Relaxed structures: Ibam Na3AgO2(001) on Pm-3m PbTiO3(100)

1 cell of Na3AgO2(001) on 4 of PbTiO3(100), with [100] along [011]; the film is strained by +3.1% and +3.0% in the plane and −1.7% along its normal. The learned potential PET-MAD placed the film on the substrate, for up to three pairs of terminations. DFT then relaxed up to 6 Å on each side of the interface, with the rest of the substrate held and the rest of the film rigid, and the same atoms of each slab alone.

The interface (16 Ag, 48 Na, 92 O, 20 Pb and 20 Ti atoms), relaxed in r2SCAN+rVV10:
196
Lattice="3.9296 3.9296 0 -7.8592 7.8592 0 0 0 56" pbc="T T F"
O 1.829 1.958 7.521
Pb -3.491 3.977 7.536
Pb 0.438 3.977 7.536
O -2.101 5.888 7.521
O 1.829 5.888 7.521
Pb -7.421 7.907 7.536
Pb -3.491 7.907 7.536
O -2.101 9.817 7.521
O -0.039 1.934 9.443
Ti -1.837 1.986 9.396
O -2.087 3.921 9.404
O 1.842 3.921 9.404
Ti -5.766 5.916 9.396
O -3.969 5.864 9.443
Ti -1.837 5.916 9.396
O -0.039 5.864 9.443
O -6.017 7.851 9.404
O -2.087 7.851 9.404
Ti -5.766 9.846 9.396
O -3.969 9.793 9.443
O 1.879 1.951 11.418
O -2.051 5.88 11.418
O 1.879 5.88 11.418
O -2.051 9.81 11.418
Pb -3.72 3.962 11.45
Pb 0.21 3.962 11.45
Pb -7.649 7.891 11.45
Pb -3.72 7.891 11.45
Ti -1.965 1.965 13.379
O 0 1.965 13.379
Ti 1.965 1.965 13.379
O -1.965 3.93 13.379
O 1.965 3.93 13.379
Ti -5.894 5.894 13.379
O -3.93 5.894 13.379
Ti -1.965 5.894 13.379
O 0 5.894 13.379
O -5.894 7.859 13.379
O -1.965 7.859 13.379
O -3.93 9.824 13.379
Pb 0 0 15.343
O -1.965 1.965 15.343
O 1.965 1.965 15.343
Pb -3.93 3.93 15.343
Pb 0 3.93 15.343
O -5.894 5.894 15.343
O -1.965 5.894 15.343
Pb -3.93 7.859 15.343
Ti -1.965 1.965 17.308
O 0 1.965 17.308
Ti 1.965 1.965 17.308
O -1.965 3.93 17.308
O 1.965 3.93 17.308
Ti -5.894 5.894 17.308
O -3.93 5.894 17.308
Ti -1.965 5.894 17.308
O 0 5.894 17.308
O -5.894 7.859 17.308
O -1.965 7.859 17.308
O -3.93 9.824 17.308
Pb 0 0 19.273
O -1.965 1.965 19.273
O 1.965 1.965 19.273
Pb -3.93 3.93 19.273
Pb 0 3.93 19.273
O -5.894 5.894 19.273
O -1.965 5.894 19.273
Pb -3.93 7.859 19.273
O 0.021 1.862 21.207
Ti 1.891 2.038 21.242
O -1.913 3.909 21.195
O -3.893 5.835 21.233
Ti -2.007 5.936 21.235
O 0.032 5.879 21.239
O -5.815 7.818 21.207
O -3.902 9.786 21.237
Ti -2.025 9.88 21.206
Ti -2.015 2.057 21.259
O 1.975 3.889 21.253
O -1.922 7.831 21.256
Pb -4.04 4.04 23.14
Pb -4.109 8.009 23.125
Pb -0.144 0.194 23.153
O -1.89 1.922 23.212
O -1.896 5.792 23.208
O -5.831 5.875 23.198
O -5.887 9.685 23.213
Pb -0.01 4.128 23.337
O 1.883 3.845 25.085
O -3.862 5.949 25.089
O 0.067 5.939 25.094
Ti -5.962 5.963 25.088
Ti -2.014 5.968 25.143
O -1.838 7.841 25.105
O 0.002 1.813 25.188
Ti 1.841 2.037 25.241
O -5.827 7.81 25.228
O -3.878 9.815 25.153
Ti -1.964 2.096 25.294
O -1.888 3.912 25.273
Na -3.647 7.917 26.331
Na 3.622 3.859 26.374
Na -3.946 4.202 26.401
O 2.085 5.696 27.256
O -2.191 5.86 27.265
O -1.926 9.54 27.329
O -5.772 9.862 27.276
Ag -0.078 5.51 27.411
Ag -5.867 7.726 27.635
Na 0.081 1.883 28.562
Na -1.981 3.747 28.599
Na 1.882 3.87 28.695
Na -1.848 7.653 28.715
Na -3.88 9.72 28.737
Na -3.975 5.88 28.762
O -0.006 3.651 30.139
O 3.775 3.834 30.131
O -3.898 3.972 30.132
Ag 0.005 5.775 30.162
O -3.758 7.779 30.181
Ag -5.892 7.782 30.269
Na 0.084 1.792 31.586
Na -1.953 3.83 31.586
Na 1.903 3.902 31.586
Na -3.992 5.867 31.586
Na -1.88 7.686 31.586
Na -3.918 9.724 31.586
O -1.8 1.879 33.021
O 1.988 2.013 33.018
O -2.107 5.784 33.02
Ag 0.011 5.795 33.018
Ag -5.883 7.759 33.02
O -1.967 9.575 33.019
Na 0.084 1.792 34.453
Na -1.953 3.83 34.453
Na 1.903 3.902 34.452
Na -3.992 5.867 34.453
Na -1.881 7.686 34.452
Na -3.918 9.725 34.453
O -0.002 3.68 35.886
O 3.787 3.819 35.887
O -3.906 3.977 35.885
Ag 0.012 5.794 35.886
Ag -5.883 7.759 35.885
O -3.765 7.774 35.887
Na 0.084 1.792 37.319
Na -1.953 3.83 37.319
Na 1.903 3.902 37.319
Na -3.992 5.867 37.319
Na -1.88 7.686 37.319
Na -3.918 9.724 37.319
O -1.8 1.879 38.754
O 1.988 2.013 38.751
O -2.107 5.784 38.753
Ag 0.011 5.795 38.751
Ag -5.883 7.759 38.752
O -1.967 9.575 38.752
Na 0.084 1.792 40.185
Na -1.953 3.83 40.185
Na 1.903 3.902 40.185
Na -3.992 5.867 40.186
Na -1.881 7.686 40.185
Na -3.918 9.725 40.185
O -0.002 3.68 41.619
O 3.787 3.819 41.62
O -3.906 3.977 41.618
Ag 0.012 5.794 41.619
Ag -5.883 7.759 41.618
O -3.765 7.774 41.62
Na 0.084 1.792 43.051
Na -1.953 3.83 43.052
Na 1.903 3.902 43.052
Na -3.992 5.867 43.052
Na -1.88 7.686 43.052
Na -3.918 9.724 43.052
O -1.797 1.857 44.493
O -2.112 5.803 44.491
Ag 0.011 5.793 44.503
Ag -5.883 7.759 44.465
O -1.991 9.579 44.464
O -5.847 9.867 44.464
Na 0.142 1.843 45.806
Na -4.046 5.813 45.803
Na -3.916 9.721 45.798
Na -1.951 3.827 45.971
Na -1.902 7.656 46.047
Na 1.927 3.929 46.051
O -0.015 3.716 47.23
O -3.891 3.941 47.225
O -3.831 7.754 47.329
O -4.004 11.695 47.329
Ag 0.014 5.794 47.395
Ag -5.882 7.759 47.37
Na -0.611 1.911 48.397
Na -3.296 5.746 48.392
Na -3.912 9.725 48.495

The strained slab of Ibam Na3AgO2(001) alone (16 Ag, 48 Na and 32 O atoms), relaxed in r2SCAN+rVV10:
96
Lattice="3.9296 3.9296 0 -7.8592 7.8592 0 0 0 35.84" pbc="T T F"
Na 2.096 3.695 6.755
Na -3.765 4.76 6.903
Na -3.007 7.973 6.905
Ag -0.162 5.774 7.808
O -2.211 6.024 7.82
Ag -5.783 7.67 7.791
O -1.751 9.525 7.855
O 1.856 5.543 8.014
O -5.792 9.713 7.975
Na 0.003 1.637 9.068
Na -1.948 3.684 9.242
Na -3.857 9.758 9.256
Na -3.929 5.947 9.404
Na -1.792 7.726 9.389
Na 1.814 3.736 9.451
O -0.058 3.651 10.737
O 3.8 3.805 10.714
O -3.876 3.98 10.732
Ag -0.008 5.774 10.729
Ag -5.873 7.794 10.722
O -3.743 7.812 10.74
Na 0.084 1.796 12.17
Na -1.953 3.834 12.171
Na 1.902 3.906 12.171
Na -3.992 5.871 12.17
Na -1.881 7.69 12.171
Na -3.918 9.729 12.171
O -1.8 1.884 13.606
O 1.988 2.017 13.603
O -2.108 5.788 13.605
Ag 0.011 5.799 13.603
Ag -5.883 7.763 13.604
O -1.967 9.579 13.604
Na 0.084 1.796 15.037
Na -1.953 3.834 15.037
Na 1.903 3.907 15.037
Na -3.992 5.871 15.038
Na -1.881 7.69 15.037
Na -3.918 9.729 15.037
O -0.002 3.685 16.47
O 3.787 3.823 16.471
O -3.906 3.982 16.47
Ag 0.011 5.798 16.471
Ag -5.883 7.763 16.47
O -3.765 7.778 16.472
Na 0.084 1.796 17.903
Na -1.953 3.834 17.904
Na 1.902 3.906 17.904
Na -3.992 5.871 17.903
Na -1.881 7.69 17.904
Na -3.918 9.729 17.904
O -1.8 1.884 19.339
O 1.988 2.017 19.336
O -2.108 5.788 19.338
Ag 0.011 5.799 19.336
Ag -5.883 7.763 19.337
O -1.967 9.579 19.337
Na 0.084 1.796 20.77
Na -1.953 3.834 20.77
Na 1.903 3.907 20.77
Na -3.992 5.871 20.77
Na -1.881 7.69 20.77
Na -3.918 9.729 20.77
O -0.002 3.685 22.203
O 3.787 3.823 22.204
O -3.906 3.982 22.203
Ag 0.011 5.798 22.204
Ag -5.883 7.763 22.203
O -3.765 7.778 22.205
Na 0.084 1.796 23.636
Na -1.953 3.834 23.637
Na 1.902 3.906 23.637
Na -3.992 5.871 23.636
Na -1.881 7.69 23.637
Na -3.918 9.729 23.637
O 2.012 2.012 25.049
Ag -5.883 7.763 25.05
O -1.991 9.583 25.049
O -1.798 1.861 25.078
O -2.112 5.807 25.076
Ag 0.011 5.798 25.088
Na 0.142 1.847 26.391
Na -4.046 5.817 26.387
Na -3.916 9.725 26.383
Na -1.951 3.832 26.556
Na 1.927 3.933 26.635
Na -1.902 7.66 26.631
O -0.015 3.72 27.814
O -3.891 3.945 27.81
O -3.831 7.758 27.913
O -4.004 11.699 27.914
Ag 0.014 5.798 27.98
Ag -5.882 7.763 27.954
Na -0.611 1.915 28.982
Na -3.297 5.75 28.977
Na -3.913 9.729 29.079

The interface (16 Ag, 48 Na, 92 O, 20 Pb and 20 Ti atoms), relaxed in r2SCAN+rVV10:
196
Lattice="3.9296 3.9296 0 -7.8592 7.8592 0 0 0 56" pbc="T T F"
O 0.057 2.022 6.986
O -1.902 3.98 6.99
O 2.028 3.98 6.99
O -3.872 5.951 6.986
O 0.057 5.951 6.986
O -5.832 7.91 6.99
O -1.902 7.91 6.99
O -3.872 9.881 6.986
Ti 1.885 1.895 7.13
Ti -2.044 5.824 7.13
Ti 1.885 5.824 7.13
Ti -2.044 9.754 7.13
Pb -0.123 3.829 8.821
Pb 3.807 3.829 8.821
Pb -4.052 7.758 8.821
Pb -0.123 7.758 8.821
O -1.912 2.011 8.954
O -5.841 5.941 8.954
O -1.912 5.941 8.954
O -5.841 9.871 8.954
Ti 1.895 1.903 10.975
O 0.043 2.012 10.953
O -1.908 3.965 10.954
O 2.021 3.965 10.954
Ti -2.035 5.833 10.975
Ti 1.895 5.833 10.975
O -3.887 5.942 10.953
O 0.042 5.941 10.953
O -5.838 7.894 10.954
O -1.908 7.895 10.954
Ti -2.035 9.762 10.975
O -3.887 9.871 10.953
Pb 0 0 12.895
O -1.965 1.965 12.895
O 1.965 1.965 12.895
Pb -3.93 3.93 12.895
Pb 0 3.93 12.895
O -5.894 5.894 12.895
O -1.965 5.894 12.895
Pb -3.93 7.859 12.895
Ti -1.965 1.965 14.86
O 0 1.965 14.86
Ti 1.965 1.965 14.86
O -1.965 3.93 14.86
O 1.965 3.93 14.86
Ti -5.894 5.894 14.86
O -3.93 5.894 14.86
Ti -1.965 5.894 14.86
O 0 5.894 14.86
O -5.894 7.859 14.86
O -1.965 7.859 14.86
O -3.93 9.824 14.86
Pb 0 0 16.825
O -1.965 1.965 16.825
O 1.965 1.965 16.825
Pb -3.93 3.93 16.825
Pb 0 3.93 16.825
O -5.894 5.894 16.825
O -1.965 5.894 16.825
Pb -3.93 7.859 16.825
Ti -1.965 1.965 18.789
O 0 1.965 18.789
Ti 1.965 1.965 18.789
O -1.965 3.93 18.789
O 1.965 3.93 18.789
Ti -5.894 5.894 18.789
O -3.93 5.894 18.789
Ti -1.965 5.894 18.789
O 0 5.894 18.789
O -5.894 7.859 18.789
O -1.965 7.859 18.789
O -3.93 9.824 18.789
Pb 0.086 0.085 20.706
Pb -3.869 4.04 20.724
Pb 0.076 4.055 20.705
Pb -3.827 7.928 20.716
O 1.894 1.949 20.762
O 1.942 5.812 20.758
O -1.996 5.898 20.764
O -1.981 9.753 20.762
O -2.213 3.939 22.583
O -3.997 9.438 22.648
Ti 2.025 2.044 22.729
Ti -1.901 2.171 22.733
O 0 5.562 22.692
O -6.289 7.796 22.677
O -0.014 2.188 22.838
Ti -5.784 5.923 22.773
Ti -1.877 5.974 22.775
O -3.956 6.142 22.806
O -1.787 7.82 22.808
O 2.206 3.898 22.886
Pb -7.659 8.007 24.535
Pb 0.281 4.262 24.611
Pb -3.855 8.132 24.569
O -5.794 9.55 24.627
O -2.293 9.899 24.62
O -1.824 5.58 24.672
O 1.772 6.085 24.655
Pb -3.308 4.025 25.338
Na 1.593 2.159 26.728
Na -5.891 6.062 26.764
Na -1.661 6.283 26.759
O -2.425 4.199 27.49
Ag 1.546 5.995 27.682
Ag -4.193 8.105 27.911
O 1.557 3.97 27.992
O -6.234 8.046 27.966
O -2.15 8.091 28
Na -0.431 4.043 29.093
Na 3.544 4.213 29.083
Na -0.227 7.95 29.158
Na 1.7 2.127 29.413
Na -2.448 6.201 29.373
Na -2.314 10.029 29.421
O -0.54 6.037 30.639
Ag 1.576 6.031 30.642
O -0.246 2.129 30.68
O -4.29 5.899 30.723
O -4.266 10.139 30.745
Ag -4.291 8.025 30.752
Na 1.668 2.044 32.139
Na -0.369 4.082 32.139
Na 3.486 4.154 32.139
Na -2.408 6.119 32.139
Na -0.297 7.938 32.139
Na -2.334 9.976 32.139
O 1.582 3.932 33.572
O -2.322 4.229 33.571
Ag 1.595 6.046 33.572
O -6.418 8 33.573
Ag -4.3 8.011 33.571
O -2.181 8.026 33.574
Na 1.668 2.044 35.005
Na -0.369 4.082 35.005
Na 3.486 4.154 35.006
Na -2.408 6.119 35.005
Na -0.297 7.938 35.005
Na -2.334 9.976 35.005
O -0.217 2.131 36.44
O -4.313 5.897 36.439
O -0.524 6.036 36.44
Ag 1.595 6.046 36.438
Ag -4.299 8.01 36.439
O -4.287 10.124 36.438
Na 1.668 2.044 37.872
Na -0.369 4.082 37.872
Na 3.486 4.154 37.872
Na -2.408 6.119 37.872
Na -0.297 7.938 37.871
Na -2.334 9.976 37.872
O 1.582 3.932 39.305
O -2.322 4.229 39.304
Ag 1.595 6.046 39.306
O -6.418 8 39.306
Ag -4.3 8.011 39.304
O -2.181 8.026 39.307
Na 1.668 2.044 40.738
Na -0.369 4.082 40.738
Na 3.486 4.154 40.739
Na -2.408 6.119 40.738
Na -0.297 7.938 40.738
Na -2.334 9.976 40.739
O -0.217 2.131 42.173
O -4.313 5.897 42.172
O -0.524 6.036 42.173
Ag 1.595 6.046 42.171
Ag -4.299 8.01 42.172
O -4.287 10.124 42.171
Na 1.668 2.044 43.605
Na -0.369 4.082 43.605
Na 3.486 4.154 43.605
Na -2.408 6.119 43.605
Na -0.297 7.938 43.605
Na -2.334 9.976 43.605
O 1.558 3.937 45.017
O -2.299 4.225 45.017
Ag 1.595 6.046 45.018
O -6.423 8.019 45.044
O -2.178 8.003 45.046
Ag -4.299 8.01 45.056
Na -0.367 4.079 46.351
Na 3.432 4.1 46.356
Na -0.239 7.989 46.359
Na -2.332 9.974 46.524
Na 1.647 2.014 46.6
Na -2.384 6.146 46.604
O -4.326 5.933 47.783
O -4.272 10.087 47.778
O -0.283 2.111 47.882
Ag 1.596 6.046 47.922
O -0.456 6.052 47.882
Ag -4.296 8.01 47.948
Na -7.607 7.963 48.945
Na -0.992 8.057 48.95
Na -0.364 4.082 49.048
